Relaxed surfaces of Pt13Te15 (R3m)

Miller indices refer to the conventional cell with roughly a = 7.9 Å, c = 35.9 Å. A slab's termination, or an adsorbate's site, needn't be the most stable one. Unless it was free, the lattice is the bulk crystal's, which may come from another functional.

A (0001) slab (Pt13Te15), relaxed in RPBE with the first 12 atoms held:
28
Lattice="7.9351 0 0 -3.9676 6.872 0 0 0 23.5371" pbc="T T F"
Te 0 2.283 9.901
Te -1.99 5.731 9.901
Te 1.99 5.731 9.901
Pt 3.968 2.291 10.154
Te 3.968 0.109 12.301
Te 2.079 3.381 12.301
Te 5.857 3.381 12.301
Te 0 0 12.433
Pt 0 4.581 13.547
Pt 1.99 1.149 13.666
Pt 5.945 1.149 13.666
Pt 3.968 4.574 13.666
Te 0 0 7.094
Te 3.968 0.035 7.086
Te 2.014 3.419 7.086
Te 5.921 3.419 7.086
Pt 2.017 1.165 8.524
Pt 5.918 1.165 8.524
Pt 3.968 4.543 8.524
Pt 0 4.581 8.485
Pt 0 2.311 15.154
Pt 3.968 2.291 15.196
Pt -1.966 5.716 15.154
Pt 1.966 5.716 15.154
Te 0 0 16.403
Te -1.975 3.441 16.457
Te 1.975 3.441 16.457
Te 0 6.862 16.457

A (0001) slab (Pt13Te15), relaxed in RPBE with the first 12 atoms held:
28
Lattice="7.9351 0 0 -3.9676 6.872 0 0 0 23.5371" pbc="T T F"
Te 0 0 5.844
Te 3.968 0.035 5.836
Te 2.014 3.419 5.836
Te 5.921 3.419 5.836
Pt 0 4.581 7.235
Pt 2.017 1.165 7.274
Pt 5.918 1.165 7.274
Pt 3.968 4.543 7.274
Te 0 2.283 8.651
Te -1.99 5.731 8.651
Te 1.99 5.731 8.651
Pt 3.968 2.291 8.904
Te 3.968 0.086 11.331
Te 2.058 3.393 11.331
Te 5.877 3.393 11.331
Te 0 0 11.445
Pt 0 4.581 12.595
Pt 1.99 1.149 12.706
Pt 5.945 1.149 12.706
Pt 3.968 4.574 12.706
Pt 0 2.308 14.195
Pt 3.968 2.291 14.234
Pt -1.969 5.718 14.195
Pt 1.969 5.718 14.195
Te 0 0 15.449
Te -1.977 3.44 15.493
Te 1.977 3.44 15.493
Te 0 6.864 15.493

A (0001) slab (Pt13Te15), relaxed in RPBE with the first 16 atoms held:
28
Lattice="7.9351 0 0 -3.9676 6.872 0 0 0 23.5371" pbc="T T F"
Te -1.975 3.441 5.83
Te 1.975 3.441 5.83
Te 0 6.862 5.83
Te 0 0 5.884
Pt 0 2.311 7.133
Pt 3.968 2.291 7.091
Pt -1.966 5.716 7.133
Pt 1.966 5.716 7.133
Pt 1.99 1.149 8.621
Pt 5.945 1.149 8.621
Pt 3.968 4.574 8.621
Pt 0 4.581 8.74
Te 0 0 9.854
Te 3.968 0.109 9.986
Te 2.079 3.381 9.986
Te 5.857 3.381 9.986
Pt 3.968 2.291 12.611
Te 0 2.287 12.692
Te -1.987 5.729 12.692
Te 1.987 5.729 12.692
Pt 2.01 1.16 14.095
Pt 5.925 1.16 14.095
Pt 0 4.581 14.109
Pt 3.968 4.551 14.095
Te 0 0 15.499
Te 3.968 0.019 15.527
Te 2.001 3.426 15.527
Te 5.935 3.426 15.527

A (0001) slab with OH added as an adsorbate (HOPt13Te15), relaxed in RPBE with the first 12 atoms held:
30
Lattice="7.9351 0 0 -3.9676 6.872 0 0 0 23.5371" pbc="T T F"
Te 0 0 5.844
Te 3.968 0.035 5.836
Te 2.014 3.419 5.836
Te 5.921 3.419 5.836
Pt 0 4.581 7.235
Pt 2.017 1.165 7.274
Pt 5.918 1.165 7.274
Pt 3.968 4.543 7.274
Te 0 2.283 8.651
Te -1.99 5.731 8.651
Te 1.99 5.731 8.651
Pt 3.968 2.291 8.904
Te 3.947 0.205 11.364
Te 2.019 3.495 11.406
Te 5.866 3.49 11.399
Te -0.02 0.088 11.501
Pt -0.024 4.688 12.654
Pt 1.969 1.242 12.751
Pt 5.925 1.241 12.751
Pt 3.946 4.665 12.755
Pt 3.947 2.381 14.295
Pt -0.021 2.462 14.255
Pt -1.946 5.786 14.262
Pt 1.901 5.785 14.261
Te -0.025 0.113 15.304
Te 3.946 0.102 15.588
Te -2.017 3.526 15.591
Te 1.975 3.525 15.591
O -0.037 0.336 17.351
H 3.913 6.319 17.752

A (0001) slab with OH added as an adsorbate (HOPt13Te15), relaxed in RPBE with the first 16 atoms held:
30
Lattice="7.9351 0 0 -3.9676 6.872 0 0 0 23.5371" pbc="T T F"
Te -1.975 3.441 5.83
Te 1.975 3.441 5.83
Te 0 6.862 5.83
Te 0 0 5.884
Pt 0 2.311 7.133
Pt 3.968 2.291 7.091
Pt -1.966 5.716 7.133
Pt 1.966 5.716 7.133
Pt 1.99 1.149 8.621
Pt 5.945 1.149 8.621
Pt 3.968 4.574 8.621
Pt 0 4.581 8.74
Te 0 0 9.854
Te 3.968 0.109 9.986
Te 2.079 3.381 9.986
Te 5.857 3.381 9.986
Pt 3.969 1.851 12.284
Te 0.019 2.111 12.6
Te -1.982 5.546 12.604
Te 2.027 5.548 12.609
Pt 3.99 4.254 13.815
Pt 2.012 0.959 14.002
Pt 5.957 0.965 13.993
Pt 0.023 4.409 14.007
Te 2.093 3.28 15.356
Te 5.888 3.278 15.353
Te 0.023 6.714 15.423
Te -3.949 6.845 15.503
O 0.196 1.234 17.15
H -0.515 0.993 17.772

A (0001) slab with OH added as an adsorbate (HOPt13Te15), relaxed in RPBE with the first 16 atoms held:
30
Lattice="7.9351 0 0 -3.9676 6.872 0 0 0 23.5371" pbc="T T F"
Te -1.975 3.441 5.83
Te 1.975 3.441 5.83
Te 0 6.862 5.83
Te 0 0 5.884
Pt 0 2.311 7.133
Pt 3.968 2.291 7.091
Pt -1.966 5.716 7.133
Pt 1.966 5.716 7.133
Pt 1.99 1.149 8.621
Pt 5.945 1.149 8.621
Pt 3.968 4.574 8.621
Pt 0 4.581 8.74
Te 0 0 9.854
Te 3.968 0.109 9.986
Te 2.079 3.381 9.986
Te 5.857 3.381 9.986
Pt 3.968 4.515 11.703
Te 0 2.163 13.114
Te -1.942 5.679 13.091
Te 1.942 5.679 13.091
H 3.968 2.478 13.222
O 3.968 1.517 13.453
Pt 0 4.433 14.523
Pt 2.052 1.072 14.574
Pt 5.883 1.072 14.574
Pt 3.968 4.732 14.622
Te 0 0.199 15.971
Te 2.066 3.407 15.955
Te 5.869 3.407 15.955
Te 0 6.684 16.05

A (0001) slab with O2H added as an adsorbate (HO2Pt13Te15), relaxed in RPBE with the first 16 atoms held:
31
Lattice="7.9351 0 0 -3.9676 6.872 0 0 0 23.5371" pbc="T T F"
Te -1.975 3.441 5.83
Te 1.975 3.441 5.83
Te 0 6.862 5.83
Te 0 0 5.884
Pt 0 2.311 7.133
Pt 3.968 2.291 7.091
Pt -1.966 5.716 7.133
Pt 1.966 5.716 7.133
Pt 1.99 1.149 8.621
Pt 5.945 1.149 8.621
Pt 3.968 4.574 8.621
Pt 0 4.581 8.74
Te 0 0 9.854
Te 3.968 0.109 9.986
Te 2.079 3.381 9.986
Te 5.857 3.381 9.986
Pt 3.983 1.851 12.307
Te -0.005 2.097 12.603
Te -2.016 5.533 12.618
Te 1.99 5.535 12.607
Pt 3.956 4.254 13.837
Pt 1.993 0.95 13.999
Pt 5.938 0.943 14.006
Pt -0.012 4.395 14.013
Te 2.05 3.262 15.362
Te 5.861 3.266 15.37
Te -0.007 6.702 15.43
Te 3.963 6.812 15.494
O -0.288 1.305 17.13
H 1.302 1.665 18.119
O 0.636 0.953 18.209

A (0001) slab with O2H added as an adsorbate (HO2Pt13Te15), relaxed in RPBE with the first 12 atoms held:
31
Lattice="7.9351 0 0 -3.9676 6.872 0 0 0 23.5371" pbc="T T F"
Te 0 0 5.844
Te 3.968 0.035 5.836
Te 2.014 3.419 5.836
Te 5.921 3.419 5.836
Pt 0 4.581 7.235
Pt 2.017 1.165 7.274
Pt 5.918 1.165 7.274
Pt 3.968 4.543 7.274
Te 0 2.283 8.651
Te -1.99 5.731 8.651
Te 1.99 5.731 8.651
Pt 3.968 2.291 8.904
Te 3.958 0.202 11.355
Te 2.032 3.491 11.399
Te 5.878 3.488 11.396
Te -0.01 0.084 11.489
Pt -0.012 4.686 12.646
Pt 1.98 1.236 12.744
Pt 5.935 1.236 12.747
Pt 3.957 4.664 12.751
Pt -0.011 2.459 14.244
Pt 3.958 2.379 14.293
Pt -1.934 5.782 14.258
Pt 1.91 5.781 14.26
Te -0.012 0.112 15.292
Te 3.954 0.099 15.588
Te -2.002 3.523 15.583
Te 1.982 3.519 15.582
O 0.006 0.436 17.414
O 4.022 6.041 18.136
H 3.092 5.962 18.431
